Relaxed structures from a DFT study of these cases:
- a 2-atom Ag cluster on Si(100)-(2×1), with one H on each dimer atom
- a single Ag adatom on Si(100)-(2×1), with one H on each dimer atom
- a 3-atom Ag cluster on Si(100)-(2×1), with one H on each dimer atom
- a 4-atom Ag cluster on Si(100)-(2×1), with one H on each dimer atom
- a 5-atom Ag cluster on Si(100)-(2×1), with one H on each dimer atom
- a 6-atom Ag cluster on Si(100)-(2×1), with one H on each dimer atom

They can include metastable forms and reference structures, such as a clean host or a free molecule. Learned potentials proposed many of the starting structures, and made any amorphous part.

A slab (AgH24Si56, net moment 1 μB), relaxed in r2SCAN+rVV10 with the first 32 atoms held:
81
Lattice="10.8715 0 0 0 10.8715 0 0 0 28.8" pbc="T T F"
H 0.804 0.807 2.006
H 6.238 0.805 2
H 1.911 1.913 2.006
H 7.349 1.916 2
H 3.522 3.525 2.006
H 8.956 3.523 2
H 4.629 4.631 2.006
H 10.066 4.633 2
H 0.802 6.241 2
H 6.24 6.243 2.006
H 7.347 7.349 2.006
H 1.913 7.351 2
H 3.52 8.959 2
H 8.958 8.961 2.006
H 4.631 10.069 2
H 10.064 10.067 2.006
Si -0.001 0.001 2.928
Si 5.434 0.001 2.928
Si 2.716 2.719 2.928
Si 8.152 2.719 2.928
Si -0.001 5.437 2.928
Si 5.434 5.437 2.928
Si 2.716 8.155 2.928
Si 8.152 8.155 2.928
Si 4.076 1.36 4.287
Si 9.511 1.36 4.287
Si 1.358 4.078 4.287
Si 6.793 4.078 4.287
Si 4.076 6.796 4.287
Si 9.511 6.796 4.287
Si 1.358 9.514 4.287
Si 6.793 9.514 4.287
Si 8.134 0.019 5.642
Si 5.452 2.701 5.642
Si 10.851 2.74 5.645
Si 8.173 5.418 5.646
Si 2.695 5.459 5.649
Si 0.02 8.133 5.649
Si 5.412 8.177 5.649
Si 2.739 10.851 5.649
Si 1.359 1.361 6.924
Si 4.079 4.081 6.927
Si 6.795 6.798 6.924
Si 9.514 9.517 6.927
Si 6.788 1.355 7.061
Si 9.514 4.081 7.075
Si 1.353 6.792 7.087
Si 4.077 9.515 7.088
Si 0.006 0.001 8.246
Si 2.72 2.719 8.243
Si 5.434 5.444 8.246
Si 8.152 8.158 8.243
Si 5.442 0.009 8.484
Si 8.147 2.714 8.455
Si 10.864 5.431 8.495
Si 2.714 8.152 8.485
Si 4.01 1.436 9.728
Si 1.435 4.004 9.733
Si 4.146 6.725 9.726
Si 9.437 6.873 9.733
Si 6.869 9.448 9.728
Si 1.287 9.584 9.726
Si 9.571 1.298 9.755
Si 6.731 4.138 9.756
Si 2.235 0.49 10.946
Si 5.923 7.673 10.946
Si 0.531 2.205 10.961
Si 4.922 3.226 10.963
Si 3.222 4.936 10.953
Si 7.638 5.97 10.961
Si 10.369 8.661 10.953
Si 8.659 10.36 10.963
Ag 8.542 3.106 11.417
H 2.609 0.114 12.342
H 2.842 5.314 12.347
H 5.547 8.047 12.342
H 10.748 8.28 12.346
H 0.205 2.568 12.38
H 5.286 2.847 12.363
H 8.001 5.644 12.381
H 8.28 10.725 12.362

A slab (AgH24Si56, net moment 1 μB), relaxed in r2SCAN+rVV10 with the first 32 atoms held:
81
Lattice="10.8715 0 0 0 10.8715 0 0 0 28.8" pbc="T T F"
H 0.804 0.807 2.006
H 6.238 0.805 2
H 1.911 1.913 2.006
H 7.349 1.916 2
H 3.522 3.525 2.006
H 8.956 3.523 2
H 4.629 4.631 2.006
H 10.066 4.633 2
H 0.802 6.241 2
H 6.24 6.243 2.006
H 7.347 7.349 2.006
H 1.913 7.351 2
H 3.52 8.959 2
H 8.958 8.961 2.006
H 4.631 10.069 2
H 10.064 10.067 2.006
Si -0.001 0.001 2.928
Si 5.434 0.001 2.928
Si 2.716 2.719 2.928
Si 8.152 2.719 2.928
Si -0.001 5.437 2.928
Si 5.434 5.437 2.928
Si 2.716 8.155 2.928
Si 8.152 8.155 2.928
Si 4.076 1.36 4.287
Si 9.511 1.36 4.287
Si 1.358 4.078 4.287
Si 6.793 4.078 4.287
Si 4.076 6.796 4.287
Si 9.511 6.796 4.287
Si 1.358 9.514 4.287
Si 6.793 9.514 4.287
Si 8.13 0.023 5.649
Si 5.457 2.697 5.649
Si 10.85 2.738 5.645
Si 8.171 5.416 5.645
Si 2.699 5.456 5.643
Si 0.017 8.137 5.642
Si 5.412 8.177 5.649
Si 2.739 10.851 5.649
Si 1.357 1.359 6.925
Si 4.074 4.076 6.927
Si 6.792 6.795 6.925
Si 9.509 9.512 6.927
Si 6.797 1.364 7.088
Si 9.508 4.075 7.073
Si 1.363 6.801 7.063
Si 4.074 9.512 7.088
Si 10.87 -0.001 8.244
Si 2.719 2.712 8.246
Si 5.433 5.437 8.244
Si 8.146 8.156 8.247
Si 5.436 0.003 8.486
Si 8.159 2.725 8.495
Si 0.002 5.44 8.454
Si 2.709 8.148 8.486
Si 9.586 1.285 9.734
Si 4.005 1.431 9.727
Si 6.718 4.152 9.734
Si 4.142 6.72 9.729
Si 6.864 9.444 9.727
Si 1.282 9.58 9.729
Si 1.419 4.017 9.754
Si 9.451 6.857 9.755
Si 2.226 0.486 10.948
Si 5.92 7.664 10.948
Si 0.513 2.189 10.961
Si 4.932 3.219 10.952
Si 3.23 4.928 10.963
Si 7.622 5.951 10.962
Si 10.362 8.669 10.963
Si 8.653 10.37 10.953
Ag 10.6 5.172 11.451
H 2.602 0.111 12.344
H 5.311 2.84 12.347
H 5.544 8.041 12.344
H 8.274 10.749 12.347
H 0.146 2.525 12.376
H 2.869 5.306 12.364
H 7.956 5.584 12.377
H 10.739 8.309 12.366

A slab (AgH24Si56, net moment 1 μB), relaxed in r2SCAN+rVV10 with the first 32 atoms held:
81
Lattice="10.8715 0 0 0 10.8715 0 0 0 28.8" pbc="T T F"
H 0.804 0.807 2.006
H 6.238 0.805 2
H 1.911 1.913 2.006
H 7.349 1.916 2
H 3.522 3.525 2.006
H 8.956 3.523 2
H 4.629 4.631 2.006
H 10.066 4.633 2
H 0.802 6.241 2
H 6.24 6.243 2.006
H 7.347 7.349 2.006
H 1.913 7.351 2
H 3.52 8.959 2
H 8.958 8.961 2.006
H 4.631 10.069 2
H 10.064 10.067 2.006
Si -0.001 0.001 2.928
Si 5.434 0.001 2.928
Si 2.716 2.719 2.928
Si 8.152 2.719 2.928
Si -0.001 5.437 2.928
Si 5.434 5.437 2.928
Si 2.716 8.155 2.928
Si 8.152 8.155 2.928
Si 4.076 1.36 4.287
Si 9.511 1.36 4.287
Si 1.358 4.078 4.287
Si 6.793 4.078 4.287
Si 4.076 6.796 4.287
Si 9.511 6.796 4.287
Si 1.358 9.514 4.287
Si 6.793 9.514 4.287
Si 8.129 0.024 5.646
Si 5.457 2.696 5.646
Si 10.851 2.739 5.64
Si 8.172 5.418 5.64
Si 2.693 5.461 5.646
Si 0.023 8.131 5.646
Si 5.415 8.174 5.64
Si 2.736 10.853 5.64
Si 1.357 1.36 6.923
Si 4.075 4.078 6.923
Si 6.794 6.796 6.924
Si 9.511 9.514 6.923
Si 6.793 1.36 7.087
Si 9.513 4.08 7.066
Si 1.358 6.796 7.091
Si 4.074 9.512 7.066
Si 10.863 0.007 8.241
Si 2.724 2.713 8.241
Si 5.44 5.43 8.241
Si 8.147 8.162 8.241
Si 8.163 2.73 8.468
Si 10.866 5.434 8.496
Si 2.72 8.159 8.496
Si 5.423 10.862 8.468
Si 9.586 1.302 9.721
Si 4.001 1.418 9.721
Si 6.735 4.152 9.721
Si 6.851 9.439 9.721
Si 1.442 3.991 9.753
Si 4.162 6.712 9.753
Si 9.424 6.88 9.753
Si 1.274 9.601 9.753
Ag 1.355 6.799 10.596
Si 4.987 3.167 10.936
Si 8.599 10.426 10.936
Si 2.214 0.514 10.964
Si 0.501 2.207 10.963
Si 3.273 4.88 10.98
Si 7.64 5.939 10.964
Si 5.947 7.652 10.963
Si 10.312 8.713 10.981
H 5.371 2.782 12.328
H 8.215 10.81 12.327
H 2.599 0.131 12.355
H 0.116 2.59 12.354
H 2.965 5.188 12.412
H 8.023 5.554 12.355
H 5.563 8.037 12.354
H 10.62 8.405 12.413

A slab (AgH24Si56, net moment 1 μB), relaxed in r2SCAN+rVV10 with the first 32 atoms held:
81
Lattice="10.8715 0 0 0 10.8715 0 0 0 28.8" pbc="T T F"
H 0.804 0.807 2.006
H 6.238 0.805 2
H 1.911 1.913 2.006
H 7.349 1.916 2
H 3.522 3.525 2.006
H 8.956 3.523 2
H 4.629 4.631 2.006
H 10.066 4.633 2
H 0.802 6.241 2
H 6.24 6.243 2.006
H 7.347 7.349 2.006
H 1.913 7.351 2
H 3.52 8.959 2
H 8.958 8.961 2.006
H 4.631 10.069 2
H 10.064 10.067 2.006
Si -0.001 0.001 2.928
Si 5.434 0.001 2.928
Si 2.716 2.719 2.928
Si 8.152 2.719 2.928
Si -0.001 5.437 2.928
Si 5.434 5.437 2.928
Si 2.716 8.155 2.928
Si 8.152 8.155 2.928
Si 4.076 1.36 4.287
Si 9.511 1.36 4.287
Si 1.358 4.078 4.287
Si 6.793 4.078 4.287
Si 4.076 6.796 4.287
Si 9.511 6.796 4.287
Si 1.358 9.514 4.287
Si 6.793 9.514 4.287
Si 8.13 0.024 5.647
Si 5.457 2.697 5.647
Si 10.847 2.741 5.645
Si 8.174 5.413 5.645
Si 2.7 5.455 5.637
Si 0.017 8.138 5.637
Si 5.412 8.177 5.646
Si 2.739 10.851 5.646
Si 1.354 1.357 6.923
Si 4.069 4.073 6.926
Si 6.79 6.792 6.923
Si 9.506 9.508 6.925
Si 6.801 1.367 7.088
Si 9.511 4.077 7.082
Si 1.362 6.8 7.051
Si 4.076 9.514 7.085
Si 2.708 2.713 8.244
Si 5.428 5.435 8.239
Si 8.146 8.146 8.244
Si 10.868 10.867 8.239
Si 5.439 0.006 8.481
Si 8.159 2.725 8.501
Si 0.009 5.447 8.452
Si 2.706 8.145 8.467
Si 9.587 1.274 9.738
Si 3.999 1.431 9.725
Si 6.707 4.154 9.738
Si 4.132 6.715 9.719
Si 6.864 9.438 9.726
Si 1.277 9.571 9.719
Si 1.417 4.011 9.759
Si 9.444 6.855 9.759
Si 2.235 0.461 10.941
Si 5.894 7.673 10.941
Si 0.521 2.168 10.963
Si 4.918 3.221 10.952
Si 3.221 4.93 10.96
Si 7.601 5.959 10.963
Si 10.363 8.66 10.96
Si 8.654 10.357 10.952
Ag 10.203 4.771 11.258
H 2.618 0.085 12.334
H 5.298 2.844 12.347
H 5.518 8.055 12.335
H 8.277 10.736 12.347
H 0.171 2.475 12.391
H 2.854 5.315 12.356
H 7.908 5.61 12.391
H 10.748 8.293 12.355

A slab (AgH24Si56), relaxed in PBEsol with the first 32 atoms held:
81
Lattice="10.8715 0 0 0 10.8715 0 0 0 28.8" pbc="T T F"
H 0.804 0.807 2.006
H 6.238 0.805 2
H 1.911 1.913 2.006
H 7.349 1.916 2
H 3.522 3.525 2.006
H 8.956 3.523 2
H 4.629 4.631 2.006
H 10.066 4.633 2
H 0.802 6.241 2
H 6.24 6.243 2.006
H 7.347 7.349 2.006
H 1.913 7.351 2
H 3.52 8.959 2
H 8.958 8.961 2.006
H 4.631 10.069 2
H 10.064 10.067 2.006
Si -0.001 0.001 2.928
Si 5.434 0.001 2.928
Si 2.716 2.719 2.928
Si 8.152 2.719 2.928
Si -0.001 5.437 2.928
Si 5.434 5.437 2.928
Si 2.716 8.155 2.928
Si 8.152 8.155 2.928
Si 4.076 1.36 4.287
Si 9.511 1.36 4.287
Si 1.358 4.078 4.287
Si 6.793 4.078 4.287
Si 4.076 6.796 4.287
Si 9.511 6.796 4.287
Si 1.358 9.514 4.287
Si 6.793 9.514 4.287
Si 8.127 0.026 5.644
Si 5.459 2.694 5.644
Si 10.851 2.739 5.636
Si 8.172 5.417 5.637
Si 2.693 5.461 5.642
Si 0.023 8.131 5.642
Si 5.415 8.174 5.637
Si 2.736 10.853 5.637
Si 1.358 1.361 6.918
Si 4.076 4.077 6.917
Si 6.793 6.796 6.918
Si 9.51 9.515 6.916
Si 6.793 1.36 7.085
Si 9.51 4.077 7.058
Si 1.358 6.796 7.078
Si 4.077 9.515 7.058
Si 10.861 0.008 8.234
Si 2.725 2.713 8.235
Si 5.441 5.428 8.235
Si 8.146 8.164 8.235
Si 8.161 2.728 8.466
Si 10.863 5.43 8.475
Si 2.723 8.161 8.475
Si 5.426 10.864 8.466
Si 9.586 1.298 9.713
Si 4 1.422 9.713
Si 1.433 3.995 9.734
Si 6.731 4.153 9.713
Si 4.159 6.72 9.734
Si 9.428 6.872 9.734
Si 6.856 9.438 9.714
Si 1.282 9.597 9.734
Ag 1.358 6.794 10.509
Si 2.21 0.516 10.945
Si 0.505 2.204 10.945
Si 4.966 3.188 10.916
Si 7.638 5.943 10.945
Si 5.949 7.648 10.945
Si 8.621 10.404 10.916
Si 3.251 4.902 10.96
Si 10.337 8.689 10.959
H 2.591 0.134 12.35
H 5.334 2.82 12.329
H 8.02 5.563 12.35
H 8.253 10.772 12.329
H 0.124 2.586 12.35
H 2.954 5.199 12.408
H 5.567 8.029 12.35
H 10.634 8.391 12.407

A slab (AgH24Si56), relaxed in rev-vdW-DF2 with the first 32 atoms held:
81
Lattice="10.8715 0 0 0 10.8715 0 0 0 28.8" pbc="T T F"
H 0.804 0.807 2.006
H 6.238 0.805 2
H 1.911 1.913 2.006
H 7.349 1.916 2
H 3.522 3.525 2.006
H 8.956 3.523 2
H 4.629 4.631 2.006
H 10.066 4.633 2
H 0.802 6.241 2
H 6.24 6.243 2.006
H 7.347 7.349 2.006
H 1.913 7.351 2
H 3.52 8.959 2
H 8.958 8.961 2.006
H 4.631 10.069 2
H 10.064 10.067 2.006
Si -0.001 0.001 2.928
Si 5.434 0.001 2.928
Si 2.716 2.719 2.928
Si 8.152 2.719 2.928
Si -0.001 5.437 2.928
Si 5.434 5.437 2.928
Si 2.716 8.155 2.928
Si 8.152 8.155 2.928
Si 4.076 1.36 4.287
Si 9.511 1.36 4.287
Si 1.358 4.078 4.287
Si 6.793 4.078 4.287
Si 4.076 6.796 4.287
Si 9.511 6.796 4.287
Si 1.358 9.514 4.287
Si 6.793 9.514 4.287
Si 10.852 2.74 5.649
Si 8.173 5.419 5.65
Si 5.414 8.173 5.65
Si 2.735 10.852 5.65
Si 8.129 0.024 5.655
Si 5.458 2.696 5.656
Si 2.693 5.461 5.659
Si 0.022 8.131 5.659
Si 1.358 1.36 6.943
Si 4.077 4.077 6.945
Si 6.793 6.796 6.943
Si 9.51 9.515 6.944
Si 6.793 1.36 7.105
Si 9.519 4.086 7.082
Si 1.358 6.796 7.111
Si 4.068 9.506 7.082
Si 10.86 0.011 8.27
Si 2.726 2.709 8.271
Si 5.444 5.427 8.271
Si 8.142 8.165 8.27
Si 8.167 2.733 8.49
Si 10.87 5.437 8.525
Si 2.716 8.154 8.525
Si 5.42 10.858 8.49
Si 9.584 1.307 9.758
Si 4.003 1.413 9.758
Si 1.441 3.996 9.788
Si 6.741 4.151 9.757
Si 4.158 6.713 9.788
Si 9.429 6.879 9.787
Si 6.846 9.441 9.758
Si 1.275 9.595 9.787
Ag 1.361 6.793 10.751
Si 2.215 0.507 11.01
Si 0.5 2.212 11.01
Si 4.995 3.159 10.976
Si 3.27 4.883 11.025
Si 7.646 5.939 11.01
Si 5.941 7.653 11.01
Si 10.319 8.706 11.024
Si 8.594 10.431 10.976
H 2.606 0.115 12.407
H 0.109 2.603 12.408
H 5.38 2.773 12.377
H 8.038 5.548 12.408
H 5.55 8.044 12.408
H 8.209 10.816 12.378
H 2.975 5.179 12.474
H 10.615 8.41 12.473

A slab (Ag2H24Si56), relaxed in r2SCAN+rVV10 with the first 32 atoms held:
82
Lattice="10.8715 0 0 0 10.8715 0 0 0 28.8" pbc="T T F"
H 0.804 0.807 2.006
H 6.238 0.805 2
H 1.911 1.913 2.006
H 7.349 1.916 2
H 3.522 3.525 2.006
H 8.956 3.523 2
H 4.629 4.631 2.006
H 10.066 4.633 2
H 0.802 6.241 2
H 6.24 6.243 2.006
H 7.347 7.349 2.006
H 1.913 7.351 2
H 3.52 8.959 2
H 8.958 8.961 2.006
H 4.631 10.069 2
H 10.064 10.067 2.006
Si -0.001 0.001 2.928
Si 5.434 0.001 2.928
Si 2.716 2.719 2.928
Si 8.152 2.719 2.928
Si -0.001 5.437 2.928
Si 5.434 5.437 2.928
Si 2.716 8.155 2.928
Si 8.152 8.155 2.928
Si 4.076 1.36 4.287
Si 9.511 1.36 4.287
Si 1.358 4.078 4.287
Si 6.793 4.078 4.287
Si 4.076 6.796 4.287
Si 9.511 6.796 4.287
Si 1.358 9.514 4.287
Si 6.793 9.514 4.287
Si 8.14 0.018 5.643
Si 5.451 2.707 5.643
Si 2.693 5.453 5.646
Si 0.015 8.131 5.646
Si 5.414 8.177 5.649
Si 2.739 10.852 5.649
Si 10.852 2.74 5.651
Si 8.173 5.419 5.651
Si 1.35 1.349 6.932
Si 4.071 4.081 6.933
Si 6.782 6.788 6.933
Si 9.514 9.509 6.933
Si 6.815 1.382 7.053
Si 9.515 4.082 7.086
Si 1.356 6.794 7.076
Si 4.08 9.518 7.085
Si 2.721 2.702 8.249
Si 8.136 8.159 8.249
Si 5.426 5.433 8.261
Si 10.866 10.865 8.26
Si 5.465 0.033 8.448
Si 8.162 2.729 8.489
Si -0.001 5.438 8.508
Si 2.706 8.144 8.468
Si 4.047 1.434 9.712
Si 4.134 6.737 9.712
Si 6.867 9.486 9.712
Si 1.298 9.572 9.712
Si 9.601 1.323 9.783
Si 1.46 3.99 9.776
Si 6.756 4.168 9.784
Si 9.424 6.898 9.777
Si 2.313 0.436 10.918
Si 5.868 7.752 10.918
Si 0.59 2.125 10.999
Si 4.948 3.221 10.964
Ag 9.887 4.46 11.01
Si 3.252 4.946 10.971
Si 7.557 6.029 11
Si 10.379 8.691 10.972
Si 8.655 10.386 10.964
Ag 8.105 2.675 11.788
H 2.701 0.042 12.307
H 5.474 8.14 12.307
H 5.311 2.819 12.366
H 2.874 5.314 12.369
H 10.747 8.313 12.369
H 8.252 10.75 12.365
H 0.356 2.37 12.453
H 7.801 5.795 12.454

A slab (Ag2H24Si56), relaxed in r2SCAN+rVV10 with the first 32 atoms held:
82
Lattice="10.8715 0 0 0 10.8715 0 0 0 28.8" pbc="T T F"
H 0.804 0.807 2.006
H 6.238 0.805 2
H 1.911 1.913 2.006
H 7.349 1.916 2
H 3.522 3.525 2.006
H 8.956 3.523 2
H 4.629 4.631 2.006
H 10.066 4.633 2
H 0.802 6.241 2
H 6.24 6.243 2.006
H 7.347 7.349 2.006
H 1.913 7.351 2
H 3.52 8.959 2
H 8.958 8.961 2.006
H 4.631 10.069 2
H 10.064 10.067 2.006
Si -0.001 0.001 2.928
Si 5.434 0.001 2.928
Si 2.716 2.719 2.928
Si 8.152 2.719 2.928
Si -0.001 5.437 2.928
Si 5.434 5.437 2.928
Si 2.716 8.155 2.928
Si 8.152 8.155 2.928
Si 4.076 1.36 4.287
Si 9.511 1.36 4.287
Si 1.358 4.078 4.287
Si 6.793 4.078 4.287
Si 4.076 6.796 4.287
Si 9.511 6.796 4.287
Si 1.358 9.514 4.287
Si 6.793 9.514 4.287
Si 8.134 0.025 5.644
Si 5.465 2.696 5.643
Si 10.839 2.743 5.643
Si 8.17 5.413 5.644
Si 2.698 5.457 5.643
Si 0.019 8.137 5.644
Si 5.414 8.173 5.644
Si 2.735 10.854 5.643
Si 1.339 1.354 6.918
Si 4.094 4.085 6.917
Si 6.79 6.788 6.927
Si 9.515 9.522 6.928
Si 6.815 1.373 7.085
Si 9.49 4.065 7.085
Si 1.352 6.79 7.073
Si 4.081 9.52 7.074
Si 2.717 2.719 8.2
Si 8.152 8.155 8.228
Si 10.851 0.02 8.266
Si 5.453 5.419 8.265
Si 5.461 0.005 8.462
Si 8.152 2.719 8.532
Si 10.843 5.433 8.462
Si 2.716 8.155 8.457
Si 3.997 1.419 9.676
Si 1.436 4.019 9.675
Si 4.155 6.745 9.702
Si 9.421 6.861 9.718
Si 6.883 9.448 9.718
Si 1.278 9.564 9.703
Si 9.576 1.3 9.825
Si 6.728 4.138 9.823
Si 2.268 0.444 10.914
Si 0.636 2.186 10.899
Si 4.798 3.253 10.899
Si 3.165 4.994 10.913
Si 5.926 7.685 10.934
Si 10.379 8.624 10.935
Si 7.627 5.988 10.976
Si 8.678 10.32 10.977
H 2.655 0.104 12.314
Ag 9.407 2.556 12.338
Ag 6.894 2.876 12.342
H 2.778 5.334 12.314
H 5.534 8.073 12.322
H 10.771 8.236 12.322
H 0.462 2.589 12.391
H 4.97 2.852 12.393
H 8.013 5.705 12.389
H 8.291 10.602 12.389

A slab (Ag2H24Si56), relaxed in r2SCAN+rVV10 with the first 32 atoms held:
82
Lattice="10.8715 0 0 0 10.8715 0 0 0 28.8" pbc="T T F"
H 0.804 0.807 2.006
H 6.238 0.805 2
H 1.911 1.913 2.006
H 7.349 1.916 2
H 3.522 3.525 2.006
H 8.956 3.523 2
H 4.629 4.631 2.006
H 10.066 4.633 2
H 0.802 6.241 2
H 6.24 6.243 2.006
H 7.347 7.349 2.006
H 1.913 7.351 2
H 3.52 8.959 2
H 8.958 8.961 2.006
H 4.631 10.069 2
H 10.064 10.067 2.006
Si -0.001 0.001 2.928
Si 5.434 0.001 2.928
Si 2.716 2.719 2.928
Si 8.152 2.719 2.928
Si -0.001 5.437 2.928
Si 5.434 5.437 2.928
Si 2.716 8.155 2.928
Si 8.152 8.155 2.928
Si 4.076 1.36 4.287
Si 9.511 1.36 4.287
Si 1.358 4.078 4.287
Si 6.793 4.078 4.287
Si 4.076 6.796 4.287
Si 9.511 6.796 4.287
Si 1.358 9.514 4.287
Si 6.793 9.514 4.287
Si 8.129 0.032 5.643
Si 5.458 2.701 5.644
Si 10.847 2.737 5.643
Si 8.176 5.406 5.643
Si 2.698 5.457 5.643
Si 0.018 8.136 5.642
Si 5.415 8.174 5.642
Si 2.735 10.853 5.643
Si 1.35 1.357 6.926
Si 4.083 4.081 6.926
Si 6.787 6.779 6.917
Si 9.517 9.531 6.917
Si 6.806 1.381 7.086
Si 9.499 4.057 7.086
Si 1.352 6.791 7.073
Si 4.081 9.519 7.074
Si 2.717 2.719 8.228
Si 8.152 8.155 8.202
Si 10.852 0.021 8.262
Si 5.452 5.417 8.262
Si 5.438 0.027 8.462
Si 8.153 2.719 8.532
Si 10.867 5.411 8.463
Si 2.716 8.155 8.457
Si 4.01 1.45 9.718
Si 1.424 3.988 9.718
Si 4.128 6.715 9.701
Si 9.451 6.874 9.678
Si 6.853 9.435 9.677
Si 1.305 9.594 9.701
Si 9.573 1.295 9.821
Si 6.731 4.144 9.82
Si 2.246 0.492 10.934
Si 3.188 4.946 10.934
Si 7.619 6.067 10.9
Si 5.879 7.703 10.913
Si 10.425 8.606 10.914
Si 8.685 10.242 10.9
Si 0.551 2.194 10.976
Si 4.884 3.244 10.976
H 2.634 0.098 12.321
H 2.8 5.339 12.322
H 5.537 8.089 12.313
H 10.768 8.22 12.314
Ag 8.294 1.466 12.358
H 0.266 2.578 12.388
H 5.17 2.859 12.388
Ag 8.021 3.983 12.369
H 8.017 5.901 12.395
H 8.285 10.414 12.393

A slab (Ag2H24Si56), relaxed in r2SCAN+rVV10 with the first 32 atoms held:
82
Lattice="10.8715 0 0 0 10.8715 0 0 0 28.8" pbc="T T F"
H 0.804 0.807 2.006
H 6.238 0.805 2
H 1.911 1.913 2.006
H 7.349 1.916 2
H 3.522 3.525 2.006
H 8.956 3.523 2
H 4.629 4.631 2.006
H 10.066 4.633 2
H 0.802 6.241 2
H 6.24 6.243 2.006
H 7.347 7.349 2.006
H 1.913 7.351 2
H 3.52 8.959 2
H 8.958 8.961 2.006
H 4.631 10.069 2
H 10.064 10.067 2.006
Si -0.001 0.001 2.928
Si 5.434 0.001 2.928
Si 2.716 2.719 2.928
Si 8.152 2.719 2.928
Si -0.001 5.437 2.928
Si 5.434 5.437 2.928
Si 2.716 8.155 2.928
Si 8.152 8.155 2.928
Si 4.076 1.36 4.287
Si 9.511 1.36 4.287
Si 1.358 4.078 4.287
Si 6.793 4.078 4.287
Si 4.076 6.796 4.287
Si 9.511 6.796 4.287
Si 1.358 9.514 4.287
Si 6.793 9.514 4.287
Si 8.129 0.023 5.643
Si 5.457 2.696 5.644
Si 10.847 2.743 5.643
Si 8.176 5.414 5.643
Si 2.696 5.462 5.644
Si 0.024 8.134 5.644
Si 5.41 8.176 5.643
Si 2.738 10.848 5.643
Si 1.359 1.362 6.917
Si 4.076 4.079 6.919
Si 6.795 6.797 6.918
Si 9.512 9.514 6.919
Si 6.787 1.353 7.082
Si 9.517 4.084 7.083
Si 1.358 6.796 7.085
Si 4.072 9.511 7.082
Si 10.863 0.012 8.233
Si 2.716 2.72 8.232
Si 5.445 5.43 8.234
Si 8.153 8.155 8.232
Si 8.152 2.718 8.465
Si 0.008 5.446 8.485
Si 2.717 8.155 8.49
Si 5.423 10.86 8.481
Si 9.573 1.293 9.716
Si 3.989 1.424 9.718
Si 1.442 4.01 9.722
Si 6.727 4.139 9.716
Si 9.444 6.88 9.722
Si 6.857 9.427 9.718
Si 4.169 6.69 9.771
Si 1.25 9.607 9.768
Si 0.474 2.249 10.933
Si 4.952 3.185 10.933
Si 7.682 5.912 10.932
Si 8.618 10.39 10.933
Si 2.182 0.559 10.962
Si 3.248 4.875 10.967
Si 5.994 7.62 10.963
Si 10.309 8.686 10.966
Ag 2.869 8.313 11.315
H 0.092 2.63 12.324
H 5.34 2.798 12.322
H 8.065 5.53 12.324
H 8.232 10.778 12.322
H 2.554 0.25 12.373
H 2.88 5.212 12.372
H 5.685 7.992 12.374
H 10.647 8.318 12.371
Ag 2.524 7.939 13.826

A slab (Ag2H24Si56), relaxed in r2SCAN+rVV10 with the first 32 atoms held:
82
Lattice="10.8715 0 0 0 10.8715 0 0 0 28.8" pbc="T T F"
H 0.804 0.807 2.006
H 6.238 0.805 2
H 1.911 1.913 2.006
H 7.349 1.916 2
H 3.522 3.525 2.006
H 8.956 3.523 2
H 4.629 4.631 2.006
H 10.066 4.633 2
H 0.802 6.241 2
H 6.24 6.243 2.006
H 7.347 7.349 2.006
H 1.913 7.351 2
H 3.52 8.959 2
H 8.958 8.961 2.006
H 4.631 10.069 2
H 10.064 10.067 2.006
Si -0.001 0.001 2.928
Si 5.434 0.001 2.928
Si 2.716 2.719 2.928
Si 8.152 2.719 2.928
Si -0.001 5.437 2.928
Si 5.434 5.437 2.928
Si 2.716 8.155 2.928
Si 8.152 8.155 2.928
Si 4.076 1.36 4.287
Si 9.511 1.36 4.287
Si 1.358 4.078 4.287
Si 6.793 4.078 4.287
Si 4.076 6.796 4.287
Si 9.511 6.796 4.287
Si 1.358 9.514 4.287
Si 6.793 9.514 4.287
Si 8.13 0.025 5.643
Si 5.458 2.696 5.643
Si 10.849 2.744 5.644
Si 8.177 5.416 5.644
Si 2.692 5.458 5.644
Si 0.019 8.13 5.644
Si 5.411 8.177 5.643
Si 2.739 10.849 5.643
Si 1.357 1.359 6.918
Si 4.077 4.079 6.918
Si 6.793 6.795 6.918
Si 9.512 9.515 6.918
Si 6.8 1.367 7.082
Si 9.513 4.08 7.084
Si 1.356 6.794 7.084
Si 4.069 9.507 7.082
Si 10.87 0.001 8.233
Si 2.728 2.708 8.231
Si 5.434 5.437 8.233
Si 8.141 8.166 8.231
Si 5.434 0.001 8.464
Si 8.164 2.73 8.483
Si 10.87 5.437 8.492
Si 2.705 8.144 8.484
Si 9.597 1.296 9.72
Si 4.013 1.423 9.716
Si 6.729 4.164 9.72
Si 4.14 6.71 9.72
Si 6.856 9.451 9.716
Si 1.272 9.579 9.72
Si 1.464 3.973 9.768
Si 9.406 6.902 9.768
Si 2.239 0.467 10.933
Si 4.969 3.196 10.932
Si 5.901 7.677 10.933
Si 8.63 10.408 10.932
Si 0.534 2.157 10.965
Si 3.28 4.901 10.965
Si 7.59 5.972 10.965
Si 10.334 8.718 10.965
Ag 10.866 5.432 11.296
H 2.625 0.082 12.322
H 5.355 2.81 12.322
H 5.516 8.063 12.322
H 8.243 10.793 12.322
H 0.165 2.482 12.372
H 2.954 5.269 12.372
H 7.915 5.603 12.372
H 10.703 8.392 12.372
Ag 0.013 5.455 13.855
